Relaxed structures from a DFT study of interstitial H near the interface of SiO2 on Si0.75Ge0.25(001) strained to Si

They can include metastable forms and reference structures, such as a clean host or a free molecule. Learned potentials proposed many of the starting structures, and made any amorphous part.

A periodic cell (Ge20H7O69Si113, charge +1), relaxed in r2SCAN:
209
Lattice="10.8886 0 0 0 10.8886 0 0.5327 0.1803 30.2467" pbc="T T T"
O 2.794 8.187 0.141
O 8.341 2.658 0.194
Si 9.653 3.479 0.645
Si 4.402 4.13 0.618
Si 1.652 7.084 0.6
Si 3.913 9.315 0.606
Si 1.328 1.243 0.71
Si 7.227 1.531 0.743
Si 7.422 7.464 0.746
Si 9.153 9.135 0.727
H 9.046 4.913 1.124
Si 2.827 5.425 1.848
Si 5.552 8.239 1.944
Si 2.849 0.024 1.981
Si 5.685 2.778 2.022
Si 0.098 8.223 1.953
Si 8.287 10.853 2.093
Si 0.117 2.551 2.227
Si 8.17 5.744 2.169
Si 4.226 1.417 3.321
Si 1.516 4.106 3.326
Si 4.208 6.785 3.264
Si 1.476 9.556 3.349
Si 6.987 4.116 3.416
Si 9.741 6.885 3.444
Si 6.843 9.57 3.414
Si 9.598 1.271 3.53
Si 2.881 2.77 4.711
Si 2.876 8.18 4.663
Si 8.284 8.232 4.748
Ge 5.511 0.044 4.799
Si 8.329 2.762 4.802
Ge 0.151 5.422 4.785
Ge 5.539 5.465 4.754
Ge 0.133 10.829 4.846
Ge 1.551 6.849 6.148
Si 4.159 9.513 6.146
Ge 1.527 1.408 6.155
Ge 6.935 1.422 6.191
Si 4.196 4.087 6.163
Si 9.67 4.074 6.198
Ge 6.951 6.851 6.163
Si 9.62 9.505 6.216
Si 8.31 5.443 7.537
Si 5.546 8.209 7.538
Si 11.012 8.166 7.545
Si 2.85 10.885 7.538
Si 0.138 2.737 7.568
Si 5.553 2.771 7.561
Si 2.882 5.458 7.553
Si 8.3 10.907 7.567
Si 4.191 1.391 8.879
Si 9.648 1.388 8.933
Si 1.524 4.081 8.904
Si 6.954 4.097 8.913
Si 4.213 6.844 8.923
Si 9.661 6.804 8.894
Si 1.485 9.529 8.899
Si 6.922 9.548 8.905
Si 8.303 8.175 10.229
Si 2.891 2.75 10.281
Si 8.307 2.762 10.305
Ge 11.013 5.415 10.282
Ge 5.581 5.454 10.305
Si 2.857 8.213 10.285
Ge 5.531 10.923 10.279
Ge 11.004 10.874 10.309
Ge 1.543 1.384 11.691
Ge 6.898 1.429 11.711
Si 4.226 4.08 11.704
Si 9.665 4.077 11.716
Ge 1.522 6.804 11.684
Ge 6.987 6.845 11.709
Si 9.603 9.485 11.655
Si 4.173 9.579 11.693
Si 10.944 8.115 13.015
Si 5.566 8.249 13.007
Si 8.229 10.836 12.993
Si 11.048 2.731 13.059
Si 2.919 5.444 13.078
Si 8.345 5.445 13.108
Si 2.868 10.917 13.145
Si 5.545 2.795 13.171
Si 9.613 1.299 14.255
Si 1.429 9.441 14.321
Si 1.564 4.069 14.419
Si 4.279 6.897 14.379
Si 6.888 9.541 14.438
Si 6.986 4.147 14.513
Si 9.658 6.813 14.51
Si 4.194 1.431 14.57
Si 10.907 10.765 15.59
Si 8.385 2.663 15.708
Si 2.817 8.171 15.704
Ge 11.1 5.423 15.827
Si 8.285 8.236 15.81
Ge 5.781 5.754 15.851
Ge 5.588 10.93 15.915
Si 3.036 2.985 15.955
O 1.085 0.914 16.281
Si 10.087 3.628 16.991
Si 4.22 4.615 17.092
Si 1.828 6.588 17.127
Si 3.963 9.625 17.102
Si 9.432 9.773 17.106
Si 7.309 1.175 17.159
Si 0.82 2.014 17.444
O 2.328 2.634 17.453
Ge 6.951 7.198 17.503
O 3.039 5.619 17.654
O 8.379 10.919 17.656
H 3.029 10.551 17.8
O 5.03 3.995 18.359
H 9.654 3.993 18.351
O 1.122 7.238 18.439
O 10.006 8.984 18.425
O 6.816 2.028 18.457
Si 5.352 8.583 18.617
O 11.207 1.198 18.748
Si 6.335 3.426 19.116
O 7.561 4.496 19.151
O 9.609 6.432 19.182
Si 10.648 7.689 19.172
Si 8.028 6.048 19.376
O 5.944 9.88 19.456
O 4.78 7.546 19.762
Si 10.932 1.251 20.338
O 5.865 3.132 20.618
O 9.343 1.199 20.71
O 11.058 8.151 20.666
O 0.684 2.632 20.849
O 4.656 0.814 21.024
O 7.765 6.364 20.962
Si 5.65 10.434 20.957
O 0.714 10.799 20.971
O 3.272 3.003 21.225
Si 4.582 7.689 21.37
Si 4.725 2.371 21.465
O 1.597 4.995 21.606
Si 10.946 9.459 21.61
O 7.049 10.922 21.575
O 3.054 7.294 21.718
Si 8.608 0.273 21.831
Si 1.787 3.373 21.758
O 4.952 9.217 21.781
O 9.363 9.731 21.857
O 5.538 6.688 22.199
Si 7.038 6.131 22.396
Si 2.34 6.093 22.531
O 7.03 4.567 22.843
O 5.215 2.565 23.003
O 0.793 9.184 23.014
O 8.759 0.983 23.27
O 1.513 2.843 23.258
O 3.488 5.262 23.318
O 7.724 6.979 23.598
O 1.353 6.704 23.652
Si 6.236 3.53 23.813
H 2.02 3.209 23.99
Si 0.678 8.073 24.174
O 10.036 7.757 24.502
Si 8.095 1.218 24.712
O 7.225 2.582 24.673
Si 3.947 5.126 24.847
O 5.395 4.425 24.874
Si 8.594 7.237 24.933
O 7.181 10.815 25.125
O 2.816 4.141 25.486
O 1.377 8.625 25.509
O 4.009 6.57 25.561
O 9.315 1.425 25.759
O 8.736 5.836 25.76
O 7.958 8.381 25.9
O 5.433 8.826 25.905
Si 6.871 9.564 26.116
H 2.832 10.626 26.074
O 0.75 2.718 26.353
Si 4.535 7.671 26.624
Si 2.157 9.457 26.646
Si 10.158 2.248 26.849
Si 2.041 3.587 26.781
O 9.351 3.615 27.212
Si 8.95 5.189 27.222
O 3.261 8.429 27.284
O 3.064 2.651 27.611
O 5.249 4.17 27.642
O 6.888 10.192 27.623
O 1.643 4.886 27.661
O 5.402 6.855 27.74
O 1.105 9.974 27.774
O 5.334 1.463 27.964
O 10.14 6.015 27.992
O 10.38 1.23 28.106
O 7.58 5.348 28.057
Si 4.535 2.839 28.245
Si 5.996 5.46 28.306
Si 6.117 0.237 28.689
Si 0.608 5.512 28.716
Si 11.038 10.792 28.781
O 9.917 9.782 29.398
O 1.357 6.674 29.546
O 5.068 10.202 29.515
H 7.721 7.232 29.593
O 7.189 0.921 29.689
O 11.048 4.281 29.694
O 4.413 3.131 29.84
O 5.742 5.393 29.918
H 2.362 2.406 29.999
O 0.967 0.348 30.106

A periodic cell (Ge20H7O69Si113, charge +1), relaxed in r2SCAN:
209
Lattice="10.8886 0 0 0 10.8886 0 0.5327 0.1803 30.2467" pbc="T T T"
O 8.394 2.771 0.23
O 2.852 8.218 0.175
Si 4.428 4.082 0.641
Si 1.28 1.277 0.7
Si 7.31 1.612 0.739
Si 1.747 7.134 0.717
Si 9.124 9.105 0.747
Si 3.984 9.356 0.671
Si 7.446 7.373 0.773
Si 9.464 3.846 0.903
Si 2.851 5.379 1.874
Si 2.831 0.06 1.978
Si 8.297 5.541 2.021
Si 0.073 8.199 1.968
Si 5.597 8.212 1.973
Si 5.713 2.76 2.057
Si 8.305 10.871 2.087
Si 0.065 2.612 2.182
Si 4.232 1.408 3.335
Si 1.506 4.067 3.342
Si 4.217 6.786 3.283
Si 1.48 9.552 3.34
Si 6.989 4.151 3.428
Si 9.701 6.807 3.406
Si 6.87 9.574 3.419
Si 9.622 1.286 3.524
Si 2.894 2.764 4.724
Si 2.87 8.174 4.667
Si 8.307 8.207 4.727
Si 8.316 2.757 4.793
Ge 0.148 5.413 4.781
Ge 5.531 5.448 4.773
Ge 0.128 10.819 4.842
Ge 5.515 10.915 4.804
Ge 1.54 6.84 6.148
Ge 1.528 1.394 6.153
Ge 6.934 1.415 6.192
Si 4.19 4.082 6.182
Si 9.664 4.059 6.193
Ge 6.951 6.851 6.155
Si 4.158 9.503 6.151
Si 9.617 9.487 6.209
Si 8.305 5.434 7.531
Si 5.545 8.197 7.54
Si 11.006 8.159 7.547
Si 2.848 10.875 7.542
Si 11.019 2.723 7.564
Si 5.552 2.761 7.566
Si 2.868 5.451 7.561
Si 8.295 10.892 7.562
Si 4.185 1.383 8.883
Si 9.64 1.374 8.93
Si 1.511 4.07 8.906
Si 6.95 4.09 8.913
Si 4.206 6.834 8.924
Si 9.651 6.795 8.893
Si 1.479 9.519 8.901
Si 6.915 9.539 8.906
Si 8.292 8.164 10.231
Si 2.879 2.74 10.282
Si 8.299 2.75 10.304
Ge 5.572 5.441 10.305
Ge 10.999 5.404 10.283
Si 2.849 8.203 10.288
Ge 5.522 10.912 10.282
Ge 10.994 10.863 10.309
Ge 1.53 1.375 11.693
Ge 6.887 1.42 11.714
Si 4.214 4.07 11.705
Si 9.651 4.066 11.718
Ge 1.509 6.794 11.684
Ge 6.973 6.835 11.71
Si 9.591 9.476 11.656
Si 4.161 9.57 11.696
Si 10.93 8.105 13.017
Si 5.55 8.238 13.009
Si 8.217 10.826 12.996
Si 11.033 2.72 13.061
Si 2.905 5.433 13.079
Si 8.329 5.433 13.109
Si 2.853 10.906 13.147
Si 5.529 2.783 13.174
Si 9.598 1.291 14.261
Si 1.412 9.432 14.325
Si 1.548 4.059 14.42
Si 4.259 6.889 14.382
Si 6.871 9.531 14.439
Si 6.968 4.136 14.514
Si 9.64 6.803 14.509
Si 4.176 1.421 14.575
Si 10.887 10.752 15.595
Si 8.363 2.653 15.712
Si 2.797 8.161 15.711
Ge 11.083 5.416 15.824
Ge 5.757 5.739 15.85
Si 8.261 8.221 15.812
Ge 5.569 10.916 15.918
Si 3.013 2.972 15.961
O 1.063 0.89 16.307
Si 10.065 3.625 16.986
Si 4.196 4.603 17.093
Si 1.806 6.577 17.132
Si 3.945 9.613 17.11
Si 9.408 9.758 17.105
Si 7.288 1.161 17.162
Si 0.792 2.01 17.448
O 2.301 2.625 17.46
Ge 6.923 7.183 17.503
O 3.019 5.609 17.662
O 8.359 10.905 17.662
H 3.015 10.539 17.814
H 9.643 3.992 18.349
O 5.006 3.98 18.36
O 1.096 7.217 18.45
O 9.985 8.971 18.427
O 6.789 2.006 18.466
Si 5.329 8.568 18.628
O 11.161 1.217 18.763
Si 6.311 3.409 19.114
O 7.542 4.473 19.146
O 9.579 6.422 19.2
Si 10.621 7.675 19.174
Si 7.996 6.029 19.367
O 5.924 9.864 19.471
O 4.753 7.54 19.786
Si 10.887 1.263 20.35
O 5.838 3.126 20.62
O 9.303 1.218 20.745
O 11.031 8.146 20.67
O 0.647 2.637 20.872
O 4.61 0.813 21.008
O 7.71 6.335 20.953
Si 5.612 10.436 20.958
O 0.667 10.804 20.972
O 3.238 3.015 21.221
Si 4.552 7.695 21.39
Si 4.687 2.369 21.453
O 1.563 5.004 21.62
Si 10.896 9.462 21.597
O 7 10.943 21.59
O 3.022 7.305 21.748
Si 8.562 0.272 21.844
Si 1.757 3.381 21.765
O 4.916 9.226 21.797
O 9.31 9.723 21.832
O 5.508 6.703 22.236
Si 7.004 6.121 22.394
Si 2.29 6.108 22.547
O 6.972 4.565 22.871
O 5.164 2.552 22.997
O 0.728 9.203 23.016
O 8.719 0.935 23.308
O 1.495 2.853 23.271
O 3.426 5.281 23.358
O 7.747 6.968 23.566
O 1.278 6.72 23.651
Si 6.178 3.51 23.82
H 1.973 3.255 24.002
Si 0.634 8.102 24.18
O 10.003 7.827 24.595
Si 8.039 1.197 24.736
O 7.167 2.559 24.675
O 5.323 4.382 24.892
Si 3.901 5.129 24.877
Si 8.558 7.235 24.93
O 7.122 10.796 25.167
O 1.408 8.655 25.48
O 2.735 4.211 25.551
O 4.021 6.574 25.589
O 8.728 5.819 25.73
O 9.256 1.436 25.785
O 7.83 8.325 25.896
O 5.326 8.877 26.08
Si 6.819 9.559 26.179
H 2.948 10.535 26.227
O 0.75 2.653 26.367
Si 4.495 7.632 26.711
Si 2.132 9.416 26.693
Si 2.03 3.522 26.819
Si 10.14 2.226 26.866
O 9.398 3.632 27.238
Si 8.961 5.197 27.198
O 3.117 8.256 27.389
O 3.117 2.6 27.566
O 5.291 4.144 27.656
O 6.95 10.188 27.674
O 1.601 4.729 27.822
O 5.359 6.816 27.814
O 1.056 9.925 27.788
O 10.185 6.054 27.906
O 5.373 1.441 27.971
O 7.603 5.374 28.043
O 10.354 1.197 28.109
Si 4.568 2.81 28.25
Si 6.023 5.429 28.342
H 2.104 7.307 28.591
Si 6.192 0.259 28.732
Si 0.57 5.532 28.736
Si 11.004 10.77 28.809
O 1.567 6.841 29.295
O 9.895 9.747 29.41
H 7.701 7.309 29.585
O 5.155 10.225 29.573
O 7.27 1.008 29.669
O 4.407 3.114 29.837
H 2.313 2.398 29.94
O 5.793 5.338 29.948
O 10.999 4.731 30.022
O 0.961 0.328 30.106

A periodic cell (Ge20H7O69Si113, charge -1), relaxed in r2SCAN:
209
Lattice="10.8886 0 0 0 10.8886 0 0.5327 0.1803 30.2467" pbc="T T T"
O 8.326 2.719 0.248
O 2.84 8.197 0.173
Si 9.228 8.788 0.54
Si 4.423 4.091 0.649
Si 1.699 7.082 0.617
Si 1.275 1.3 0.733
Si 3.934 9.332 0.67
Si 7.287 1.542 0.789
Si 7.345 7.364 0.839
Si 9.423 3.795 0.852
Si 2.835 5.396 1.86
Si 2.812 0.052 1.992
Si 8.291 5.522 1.985
Si 0.121 8.18 1.976
Si 5.525 8.217 2.018
Si 8.385 10.766 1.972
Si 5.703 2.749 2.062
Si 10.901 2.602 2.195
Si 4.224 1.4 3.337
Si 1.499 4.053 3.319
Si 4.172 6.773 3.304
Si 6.994 4.144 3.418
Si 9.705 6.798 3.359
Si 1.459 9.547 3.359
Si 6.903 9.583 3.367
Si 9.549 1.249 3.487
Si 2.877 2.753 4.717
Si 2.847 8.172 4.685
Si 8.307 8.191 4.687
Si 8.308 2.745 4.789
Ge 0.13 5.394 4.756
Ge 5.528 5.446 4.759
Ge 0.096 10.834 4.826
Ge 5.537 10.898 4.776
Ge 1.507 1.389 6.146
Ge 1.509 6.827 6.141
Ge 6.953 6.848 6.136
Si 4.165 9.502 6.136
Ge 6.921 1.41 6.184
Si 9.659 4.049 6.185
Si 4.182 4.08 6.166
Si 9.604 9.478 6.187
Si 2.857 5.448 7.546
Si 8.302 5.431 7.519
Si 5.547 8.193 7.527
Si 10.988 8.155 7.539
Si 2.842 10.871 7.524
Si 8.286 10.884 7.548
Si 11.011 2.72 7.563
Si 5.539 2.757 7.557
Si 4.174 1.38 8.875
Si 9.634 1.365 8.92
Si 1.506 4.067 8.9
Si 6.946 4.085 8.9
Si 4.202 6.831 8.909
Si 9.64 6.792 8.889
Si 1.475 9.512 8.886
Si 6.912 9.534 8.899
Si 8.286 8.162 10.228
Si 2.875 2.738 10.277
Si 8.296 2.746 10.294
Ge 5.568 5.439 10.293
Ge 10.995 5.403 10.275
Si 2.847 8.2 10.276
Ge 5.517 10.909 10.272
Ge 10.992 10.856 10.298
Ge 1.525 1.371 11.686
Ge 6.884 1.417 11.704
Si 4.213 4.069 11.698
Si 9.649 4.064 11.71
Ge 1.508 6.792 11.676
Ge 6.968 6.831 11.704
Si 9.591 9.472 11.65
Si 4.159 9.568 11.688
Si 10.931 8.104 13.012
Si 5.549 8.238 13.004
Si 8.218 10.825 12.99
Si 11.033 2.719 13.055
Si 2.905 5.433 13.073
Si 8.328 5.432 13.103
Si 2.852 10.905 13.141
Si 5.53 2.783 13.167
Si 9.599 1.29 14.257
Si 1.411 9.432 14.322
Si 1.549 4.059 14.415
Si 4.261 6.888 14.379
Si 6.873 9.531 14.434
Si 6.97 4.136 14.511
Si 9.641 6.802 14.505
Si 4.177 1.422 14.567
Si 10.89 10.754 15.592
Si 8.367 2.652 15.709
Si 2.798 8.16 15.708
Ge 11.085 5.415 15.826
Si 8.266 8.223 15.81
Ge 5.763 5.743 15.851
Ge 5.574 10.921 15.913
Si 3.019 2.976 15.952
O 1.066 0.888 16.31
Si 10.07 3.62 16.988
Si 4.203 4.605 17.091
Si 1.81 6.577 17.13
Si 3.95 9.615 17.101
Si 9.412 9.76 17.102
Si 7.293 1.165 17.16
Si 0.803 2.01 17.449
O 2.311 2.627 17.456
Ge 6.932 7.188 17.507
O 3.022 5.608 17.663
O 8.363 10.908 17.664
H 3.021 10.538 17.811
O 5.012 3.983 18.363
H 9.643 3.984 18.352
O 1.104 7.223 18.449
O 9.991 8.976 18.426
O 6.802 2.018 18.465
Si 5.335 8.575 18.618
O 11.193 1.218 18.772
Si 6.319 3.418 19.118
O 7.545 4.489 19.155
O 9.59 6.427 19.197
Si 10.63 7.683 19.177
Si 8.006 6.043 19.386
O 5.928 9.872 19.461
O 4.756 7.546 19.77
Si 10.922 1.254 20.361
O 5.853 3.131 20.622
O 9.335 1.201 20.736
O 11.04 8.152 20.67
O 0.68 2.624 20.892
O 4.652 0.814 21.029
O 7.745 6.349 20.973
Si 5.639 10.428 20.961
O 0.705 10.794 20.975
O 3.264 2.996 21.242
Si 4.563 7.687 21.379
Si 4.72 2.37 21.48
O 1.593 4.99 21.627
Si 10.939 9.456 21.623
O 7.043 10.907 21.574
O 3.037 7.291 21.73
Si 1.786 3.372 21.794
O 4.932 9.218 21.786
Si 8.596 0.273 21.857
O 9.359 9.734 21.877
O 5.522 6.69 22.203
Si 7.022 6.136 22.416
Si 2.327 6.094 22.558
O 7.001 4.575 22.871
O 5.213 2.559 23.012
O 0.802 9.184 23.015
O 8.727 0.985 23.29
O 1.522 2.846 23.293
O 3.472 5.27 23.349
O 7.709 6.999 23.599
O 1.324 6.707 23.657
Si 6.213 3.532 23.844
H 1.956 3.256 24.05
Si 0.669 8.084 24.192
O 10.016 7.791 24.48
Si 8.086 1.227 24.749
O 7.21 2.589 24.69
O 5.352 4.41 24.895
Si 3.921 5.151 24.891
Si 8.584 7.255 24.942
O 7.174 10.827 25.163
O 2.76 4.228 25.546
O 1.38 8.621 25.515
O 4.033 6.61 25.556
O 8.731 5.85 25.742
O 9.324 1.452 25.758
O 7.957 8.4 25.904
O 5.438 8.843 25.967
H 2.829 10.61 26.086
Si 6.877 9.581 26.175
O 0.769 2.715 26.325
Si 4.537 7.679 26.672
Si 2.139 9.459 26.678
Si 2.035 3.578 26.842
Si 10.175 2.277 26.855
O 9.371 3.649 27.182
Si 8.989 5.228 27.222
O 3.246 8.426 27.305
O 3.117 2.628 27.567
O 5.306 4.146 27.65
O 6.924 10.2 27.671
O 1.605 4.767 27.822
O 5.392 6.827 27.761
O 1.062 9.987 27.758
O 10.218 6.059 27.895
O 5.347 1.433 27.963
O 7.613 5.387 28.048
O 10.4 1.277 28.101
Si 4.569 2.82 28.254
Si 6.03 5.444 28.336
Si 6.153 0.252 28.747
Si 0.592 5.564 28.804
Si 11.02 10.827 28.798
O 9.849 9.901 29.385
O 1.512 6.701 29.487
O 5.122 10.206 29.576
O 7.203 1.001 29.698
H 7.551 7.293 29.663
O 4.428 3.112 29.839
O 10.89 4.518 29.872
O 5.769 5.348 29.936
H 10.151 7.661 30.043
O 1.042 0.368 30.055
H 2.349 2.479 30.052

A periodic cell (Ge20H7O69Si113, charge -1), relaxed in r2SCAN:
209
Lattice="10.8886 0 0 0 10.8886 0 0.5327 0.1803 30.2467" pbc="T T T"
O 8.349 2.62 0.183
O 2.812 8.186 0.16
H 9.675 6.373 0.641
Si 1.66 7.086 0.614
Si 3.915 9.318 0.649
Si 1.309 1.288 0.749
Si 9.477 3.689 0.747
Si 4.427 4.123 0.669
Si 7.425 7.453 0.738
Si 7.234 1.556 0.774
Si 9.137 9.131 0.766
Si 8.624 5.676 1.635
Si 2.817 5.414 1.87
Si 2.841 0.047 1.998
Si 0.099 8.218 1.962
Si 5.553 8.209 1.953
Si 5.739 2.823 2.093
Si 8.28 10.861 2.118
Si 10.921 2.581 2.191
Si 4.239 1.435 3.317
Si 1.484 4.066 3.316
Si 7.128 4.265 3.314
Si 4.202 6.773 3.283
Si 1.466 9.558 3.344
Si 9.681 6.849 3.367
Si 6.834 9.553 3.416
Si 9.584 1.289 3.549
Si 2.872 2.766 4.708
Ge 0.109 5.421 4.736
Ge 5.563 5.415 4.71
Si 2.859 8.173 4.661
Si 8.27 8.18 4.72
Ge 5.502 0.037 4.794
Si 8.271 2.789 4.763
Ge 0.11 10.82 4.843
Ge 1.509 1.399 6.146
Si 4.191 4.093 6.146
Ge 1.513 6.831 6.122
Ge 6.915 6.832 6.146
Si 4.144 9.508 6.139
Ge 6.931 1.421 6.176
Si 9.644 4.062 6.168
Si 9.593 9.476 6.19
Si 11.003 2.735 7.549
Si 5.536 2.761 7.544
Si 2.857 5.449 7.531
Si 8.292 5.435 7.517
Si 5.529 8.197 7.527
Si 10.989 8.152 7.529
Si 2.832 10.878 7.531
Si 8.281 10.89 7.547
Si 4.174 1.386 8.869
Si 9.629 1.376 8.913
Si 1.504 4.073 8.889
Si 6.938 4.087 8.896
Si 4.187 6.835 8.906
Si 9.637 6.792 8.882
Si 1.464 9.515 8.884
Si 6.906 9.536 8.893
Si 8.283 8.165 10.221
Si 2.871 2.743 10.269
Si 8.289 2.751 10.29
Ge 5.56 5.443 10.286
Ge 10.992 5.404 10.269
Si 2.836 8.204 10.275
Ge 5.513 10.913 10.267
Ge 10.983 10.864 10.293
Si 9.584 9.476 11.646
Ge 1.523 1.374 11.678
Ge 6.88 1.419 11.702
Si 4.208 4.072 11.693
Si 9.645 4.067 11.705
Ge 1.5 6.794 11.673
Ge 6.964 6.833 11.696
Si 4.154 9.571 11.682
Si 11.029 2.721 13.049
Si 10.925 8.107 13.009
Si 5.545 8.24 12.998
Si 8.213 10.827 12.988
Si 2.9 5.435 13.069
Si 8.323 5.434 13.098
Si 2.847 10.908 13.136
Si 5.525 2.785 13.163
Si 9.597 1.29 14.252
Si 1.408 9.434 14.317
Si 1.545 4.059 14.411
Si 4.258 6.89 14.373
Si 6.867 9.531 14.431
Si 6.966 4.137 14.505
Si 9.635 6.803 14.501
Si 4.173 1.422 14.564
Si 10.887 10.754 15.589
Si 8.364 2.653 15.703
Si 2.796 8.162 15.703
Ge 11.08 5.415 15.82
Ge 5.76 5.744 15.846
Si 8.261 8.223 15.807
Si 3.015 2.977 15.949
Ge 5.568 10.921 15.912
O 1.062 0.888 16.309
Si 10.065 3.62 16.984
Si 4.2 4.606 17.086
Si 1.807 6.577 17.122
Si 3.947 9.612 17.102
Si 9.407 9.76 17.097
Si 7.29 1.166 17.155
Si 0.799 2.011 17.447
O 2.307 2.629 17.453
Ge 6.929 7.186 17.506
O 3.019 5.609 17.658
O 8.36 10.909 17.66
H 3.017 10.534 17.813
H 9.635 3.984 18.346
O 5.009 3.985 18.359
O 1.1 7.223 18.44
O 9.986 8.975 18.423
O 6.8 2.02 18.46
Si 5.333 8.57 18.62
O 11.194 1.219 18.772
Si 6.314 3.418 19.115
O 7.54 4.488 19.162
O 9.587 6.425 19.193
Si 10.627 7.681 19.169
Si 8.004 6.043 19.387
O 5.926 9.866 19.465
O 4.761 7.539 19.775
Si 10.915 1.25 20.359
O 5.844 3.124 20.617
O 9.326 1.192 20.727
O 11.041 8.146 20.663
O 0.665 2.621 20.897
O 4.644 0.806 21.029
O 7.751 6.352 20.977
Si 5.634 10.423 20.963
O 0.697 10.79 20.975
O 3.255 2.987 21.236
Si 4.567 7.679 21.383
Si 4.712 2.363 21.475
O 1.588 4.982 21.635
Si 10.931 9.448 21.616
O 7.035 10.906 21.58
O 3.042 7.278 21.733
Si 8.592 0.264 21.849
Si 1.779 3.362 21.795
O 4.929 9.212 21.789
O 9.349 9.721 21.862
O 5.53 6.688 22.211
Si 7.029 6.127 22.419
Si 2.33 6.084 22.562
O 7.007 4.56 22.856
O 5.204 2.556 23.007
O 0.787 9.173 23.011
O 8.74 0.97 23.285
O 1.523 2.83 23.293
O 3.476 5.257 23.349
O 7.717 6.971 23.617
O 1.331 6.702 23.663
Si 6.218 3.522 23.832
H 1.989 3.218 24.043
Si 0.666 8.076 24.191
O 10.019 7.774 24.498
Si 8.089 1.213 24.739
O 7.213 2.573 24.674
O 5.372 4.407 24.888
Si 3.927 5.119 24.889
Si 8.587 7.238 24.961
O 7.173 10.812 25.144
O 2.789 4.147 25.518
O 1.381 8.63 25.506
O 4.012 6.572 25.574
O 9.319 1.438 25.758
O 8.743 5.844 25.779
O 7.951 8.39 25.912
O 5.429 8.823 25.928
H 2.829 10.617 26.093
Si 6.862 9.569 26.156
O 0.759 2.693 26.365
Si 4.532 7.667 26.656
Si 2.145 9.455 26.672
Si 2.029 3.579 26.834
Si 10.16 2.25 26.873
O 9.354 3.623 27.198
Si 8.97 5.202 27.256
O 3.25 8.421 27.293
O 3.083 2.65 27.627
O 6.883 10.201 27.649
O 5.26 4.172 27.66
O 1.604 4.855 27.704
O 5.403 6.847 27.753
O 1.074 9.968 27.766
O 5.341 1.461 27.979
O 10.164 6.028 27.994
O 10.36 1.212 28.1
O 7.586 5.355 28.064
Si 4.55 2.84 28.281
Si 6.006 5.458 28.345
Si 6.111 0.239 28.737
Si 0.594 5.502 28.8
Si 11.041 10.801 28.809
O 9.93 9.806 29.439
O 1.467 6.665 29.505
H 7.657 7.484 29.537
O 5.055 10.195 29.532
O 7.172 0.919 29.731
O 11.007 4.279 29.743
O 4.446 3.131 29.867
O 5.749 5.393 29.944
O 1.036 0.383 30.064
H 2.386 2.468 30.076
